Relaxed structures: Fd-3m C(111) on R-3 CrGeTe3(0001)

7 cells of C(111) on 1 of CrGeTe3(0001), with [2-31] along [2-1-10]; the film is strained by +3.3% and +3.3% in the plane and −0.4% along its normal. The learned potential PET-MAD placed the film on the substrate, for up to three pairs of terminations. DFT then relaxed up to 6 Å on each side of the interface, with the rest of the substrate held and the rest of the film rigid, and the same atoms of each slab alone.

The interface (C98Cr8Ge8H7Te24), relaxed in r2SCAN+rVV10:
145
Lattice="6.8752 0 0 3.4376 5.9541 0 0 0 53.76" pbc="T T F"
Te 2.152 0.202 6.797
Te 5.625 1.763 6.797
Te 2.536 3.99 6.797
Ge 6.875 3.969 7.332
Cr 0 0 8.545
Cr 3.438 1.985 8.501
Ge 6.875 3.969 9.715
Te 4.688 0.222 10.249
Te 1.286 1.783 10.249
Te 4.339 3.949 10.249
Te 5.974 2.005 13.728
Te 9.027 4.171 13.728
Te 5.625 5.732 13.728
Ge 3.438 1.985 14.263
Cr 0 0 15.432
Cr 6.875 3.969 15.476
Ge 3.438 1.985 16.645
Te 7.777 1.964 17.18
Te 4.688 4.191 17.18
Te 8.161 5.753 17.18
Te 2.536 0.02 20.659
Te 5.59 2.186 20.659
Te 2.187 3.748 20.659
Ge 0 0 21.194
Cr 3.438 1.985 22.407
Cr 6.875 3.969 22.363
Ge 0 0 23.576
Te 8.126 2.207 24.111
Te 4.723 3.768 24.111
Te 7.777 5.934 24.111
Te 5.643 1.871 27.543
Te 2.437 3.929 27.543
Te 2.261 0.115 27.551
Ge 6.89 3.949 28.44
Cr 3.445 1.976 29.128
Cr 3.458 5.944 29.092
Te 4.653 0.345 30.875
Te 1.431 1.705 30.869
Te 4.248 3.862 30.869
Ge 6.891 3.942 30.978
C 4 0.547 33.106
C 1.988 2.226 33.111
C 4.45 3.126 33.113
C 6.912 3.946 33.087
C 6.421 1.398 33.187
C 9.368 4.791 33.179
C 4.954 5.655 33.168
C 2.498 0.82 33.547
C 4.959 1.693 33.555
C 7.397 2.524 33.577
C 2.978 3.382 33.552
C 5.44 4.248 33.576
C 7.904 5.077 33.574
C 3.476 5.931 33.552
C 2.504 0.829 35.135
C 4.944 1.688 35.141
C 7.401 2.535 35.143
C 2.98 3.377 35.137
C 5.444 4.234 35.143
C 7.894 5.079 35.142
C 3.478 5.935 35.15
C 5.441 0.263 35.643
C 1.024 1.117 35.643
C 3.474 1.966 35.646
C 5.928 2.818 35.648
C 8.387 3.662 35.647
C 3.967 4.515 35.644
C 6.425 5.368 35.646
C 5.441 0.264 37.186
C 1.021 1.114 37.186
C 3.476 1.965 37.186
C 5.932 2.816 37.186
C 8.387 3.666 37.186
C 3.967 4.517 37.186
C 6.423 5.367 37.186
C 3.967 0.547 37.698
C 6.423 1.398 37.698
C 2.003 2.248 37.698
C 4.458 3.099 37.698
C 6.914 3.95 37.698
C 9.369 4.8 37.698
C 4.949 5.651 37.698
C 3.967 0.547 39.233
C 6.423 1.398 39.233
C 2.003 2.248 39.233
C 4.458 3.099 39.233
C 6.914 3.95 39.233
C 9.369 4.8 39.233
C 4.949 5.651 39.233
C 2.494 0.831 39.745
C 4.949 1.681 39.745
C 7.405 2.532 39.745
C 2.985 3.383 39.745
C 5.441 4.233 39.745
C 7.896 5.084 39.745
C 3.476 5.934 39.745
C 2.494 0.831 41.28
C 4.949 1.681 41.28
C 7.405 2.532 41.28
C 2.985 3.383 41.28
C 5.441 4.233 41.28
C 7.896 5.084 41.28
C 3.476 5.934 41.28
C 5.441 0.264 41.792
C 1.021 1.114 41.792
C 3.476 1.965 41.792
C 5.932 2.816 41.792
C 8.387 3.666 41.792
C 3.967 4.517 41.792
C 6.423 5.367 41.792
C 5.44 0.264 43.324
C 1.021 1.114 43.324
C 3.476 1.965 43.324
C 5.931 2.815 43.324
C 8.387 3.666 43.324
C 3.967 4.517 43.324
C 6.423 5.367 43.324
C 3.967 0.547 43.835
C 6.423 1.397 43.835
C 2.003 2.248 43.835
C 4.458 3.099 43.835
C 6.914 3.949 43.835
C 9.369 4.8 43.835
C 4.949 5.65 43.835
C 3.967 0.547 45.373
C 6.423 1.397 45.373
C 2.003 2.248 45.373
C 4.458 3.099 45.373
C 6.914 3.949 45.373
C 9.369 4.8 45.373
C 4.949 5.65 45.373
C 2.494 0.83 45.854
C 4.949 1.681 45.854
C 7.405 2.532 45.854
C 2.985 3.382 45.854
C 5.44 4.233 45.854
C 7.896 5.083 45.854
C 3.476 5.934 45.854
H 2.494 0.83 46.952
H 4.949 1.68 46.952
H 7.405 2.531 46.952
H 2.985 3.381 46.952
H 5.441 4.232 46.952
H 7.896 5.083 46.952
H 3.476 5.933 46.952
